Relaxed structures from a DFT study of interstitial P in GaP (F-43m)

They can include metastable forms, forms that only their symmetry keeps from distorting, and reference structures, such as a clean host or a free molecule. Many lattices were held, and may come from another functional. Learned potentials proposed many of the starting structures, and made any amorphous part.

A supercell with the defect (108 Ga and 109 P atoms, net moment 1 μB), relaxed in HSE06:
217
Lattice="0 0 16.3558 0 16.3559 0 -16.3559 0 0" pbc="T T T"
Ga -5.446 -0.001 0.007
Ga -2.725 2.721 0.003
Ga -5.448 5.451 -0.001
Ga -8.176 8.18 -0.001
Ga -2.726 8.174 -0.001
Ga -16.351 10.907 0.004
Ga -10.904 10.905 0
Ga -5.453 10.904 0.009
Ga -8.174 13.628 0.004
Ga -2.723 13.63 0.009
P -14.968 1.393 1.326
P -1.364 4.121 1.329
P -12.184 14.987 1.28
P -9.523 1.368 1.351
P -4.079 1.354 1.377
P -12.255 4.099 1.351
P -6.806 4.089 1.362
P -14.988 6.825 1.357
P -9.537 6.819 1.361
P -4.089 6.814 1.36
P -12.267 9.547 1.363
P -6.815 9.539 1.365
P -1.36 9.533 1.354
P -14.995 12.276 1.368
P -9.539 12.264 1.362
P -4.084 12.263 1.37
P -6.808 14.989 1.369
P -1.35 15 1.361
Ga -13.484 0.054 2.581
Ga -8.173 0.001 2.724
Ga -10.873 2.749 2.709
Ga -5.447 2.724 2.727
Ga -16.332 2.789 2.663
Ga -13.615 5.469 2.711
Ga -8.167 5.457 2.719
Ga -2.722 5.459 2.722
Ga -16.351 8.185 2.725
Ga -10.901 8.185 2.72
Ga -5.453 8.172 2.722
Ga -13.631 10.912 2.726
Ga -8.179 10.903 2.722
Ga -2.718 10.885 2.723
Ga -10.898 13.63 2.722
Ga -5.445 13.626 2.735
Ga -16.333 13.671 2.743
Ga -2.699 16.348 2.738
P -14.81 15.076 3.906
P -1.358 1.463 4.014
P -12.229 1.393 4.064
P -6.812 1.363 4.092
P -14.977 4.112 4.073
P -9.524 4.103 4.084
P -4.09 4.098 4.086
P -12.261 6.826 4.084
P -6.816 6.817 4.087
P -1.362 6.822 4.086
P -9.543 9.543 4.087
P -4.098 9.53 4.085
P -14.998 9.553 4.093
P -12.271 12.276 4.09
P -6.819 12.258 4.091
P -1.378 12.267 4.084
P -9.537 14.994 4.086
P -4.081 14.994 4.113
Ga -16.08 0.309 5.185
Ga -10.899 0.01 5.44
Ga -13.565 2.79 5.428
Ga -16.346 5.465 5.442
Ga -10.888 5.469 5.442
Ga -13.629 8.185 5.447
Ga -8.202 8.158 5.447
Ga -5.527 10.823 5.449
Ga -10.907 10.907 5.447
Ga -13.645 13.67 5.428
Ga -5.459 -0.001 5.463
Ga -8.177 2.729 5.45
Ga -2.715 2.754 5.451
Ga -5.455 5.456 5.451
Ga -2.731 8.177 5.452
Ga -0.01 10.916 5.461
Ga -2.897 13.464 5.455
Ga -8.18 13.626 5.452
P -0.409 14.646 5.858
P -9.539 1.365 6.813
P -4.101 1.393 6.803
P -14.914 1.467 6.814
P -12.232 4.123 6.815
P -6.822 4.097 6.814
P -1.36 4.112 6.812
P -14.99 6.822 6.814
P -9.545 6.81 6.819
P -4.094 6.816 6.817
P -12.258 9.534 6.812
P -6.864 9.494 6.83
P -1.367 9.537 6.818
P -4.211 12.141 6.849
P -14.987 12.266 6.829
P -9.546 12.267 6.815
P -12.265 15 6.802
P -6.819 14.989 6.821
P -1.894 14.582 7.342
Ga -8.181 0 8.181
Ga -10.906 2.722 8.177
Ga -5.465 2.741 8.18
Ga -16.354 2.757 8.168
Ga -8.187 5.448 8.18
Ga -13.625 5.459 8.174
Ga -2.731 5.46 8.183
Ga -10.904 8.175 8.178
Ga -5.468 8.16 8.187
Ga -0.001 8.178 8.182
Ga -13.626 10.888 8.171
Ga -8.194 10.898 8.183
Ga -2.747 10.861 8.199
Ga -10.912 13.631 8.175
Ga -5.476 13.619 8.197
Ga -13.64 16.349 8.152
Ga -2.847 0.103 8.301
Ga -0.002 13.467 8.346
P -12.279 1.355 9.532
P -6.817 1.363 9.544
P -14.989 4.099 9.542
P -9.545 4.083 9.541
P -4.092 4.092 9.544
P -12.264 6.815 9.541
P -1.365 6.816 9.546
P -14.99 9.531 9.549
P -9.551 9.538 9.547
P -12.273 12.264 9.537
P -15.017 14.995 9.532
P -9.546 14.991 9.54
P -1.351 1.394 9.553
P -6.827 6.802 9.55
P -4.109 9.511 9.562
P -6.834 12.256 9.555
P -4.159 14.992 9.61
P -1.396 12.143 9.66
Ga -10.909 0 10.899
Ga -0.01 -0.001 10.911
Ga -13.631 2.724 10.899
Ga -8.181 2.725 10.902
Ga -2.728 2.741 10.916
Ga -5.459 5.446 10.911
Ga -10.903 5.451 10.9
Ga 0.001 5.457 10.908
Ga -13.626 8.173 10.904
Ga -8.184 8.176 10.907
Ga -2.734 8.16 10.921
Ga -10.913 10.904 10.905
Ga -5.462 10.896 10.914
Ga -13.639 13.627 10.897
Ga -8.193 13.625 10.911
Ga -2.745 13.62 10.927
Ga -16.353 10.825 10.977
Ga -5.499 16.354 10.951
P -14.995 1.364 12.264
P -9.541 1.36 12.261
P -4.091 1.363 12.269
P -12.266 4.089 12.258
P -6.818 4.082 12.27
P -1.362 4.096 12.273
P -14.991 6.818 12.268
P -9.544 6.812 12.268
P -4.098 6.802 12.279
P -12.27 9.539 12.267
P -6.823 9.535 12.275
P -1.378 9.495 12.315
P -14.995 12.259 12.271
P -9.55 12.26 12.27
P -4.103 12.256 12.286
P -12.273 14.989 12.26
P -6.839 14.98 12.291
P -1.369 14.989 12.27
Ga -13.627 0.001 13.625
Ga -8.177 0.004 13.63
Ga -2.729 0 13.633
Ga -10.897 2.732 13.617
Ga -5.45 2.725 13.633
Ga 0.001 2.729 13.629
Ga -2.728 5.447 13.638
Ga -13.623 5.458 13.619
Ga -8.177 5.452 13.629
Ga -10.903 8.18 13.628
Ga -5.456 8.176 13.636
Ga -13.627 10.902 13.631
Ga -8.182 10.903 13.634
Ga -2.731 10.898 13.646
Ga -10.908 13.628 13.626
Ga -5.459 13.625 13.645
Ga -0.001 13.627 13.632
Ga -16.35 8.158 13.654
P -12.254 1.368 14.975
P -6.808 1.36 14.994
P -1.361 1.364 14.991
P -14.988 4.103 14.976
P -9.536 4.089 14.989
P -4.089 4.083 14.997
P -12.265 6.819 14.989
P -6.816 6.812 14.995
P -1.368 6.81 14.996
P -14.991 9.543 14.995
P -9.543 9.54 14.994
P -4.095 9.537 15.003
P -12.266 12.264 14.991
P -6.818 12.26 15.001
P -1.363 12.267 14.998
P -14.99 14.994 14.989
P -9.519 14.984 14.97
P -4.087 14.991 14.999
Ga -10.853 0.011 16.306
Ga -13.613 2.748 16.325
Ga -8.165 2.732 16.35
Ga -16.346 5.469 16.341
Ga -10.896 5.46 16.348
Ga -13.626 13.63 16.35
Ga -16.344 0.01 16.351
Ga -13.624 8.185 16.353
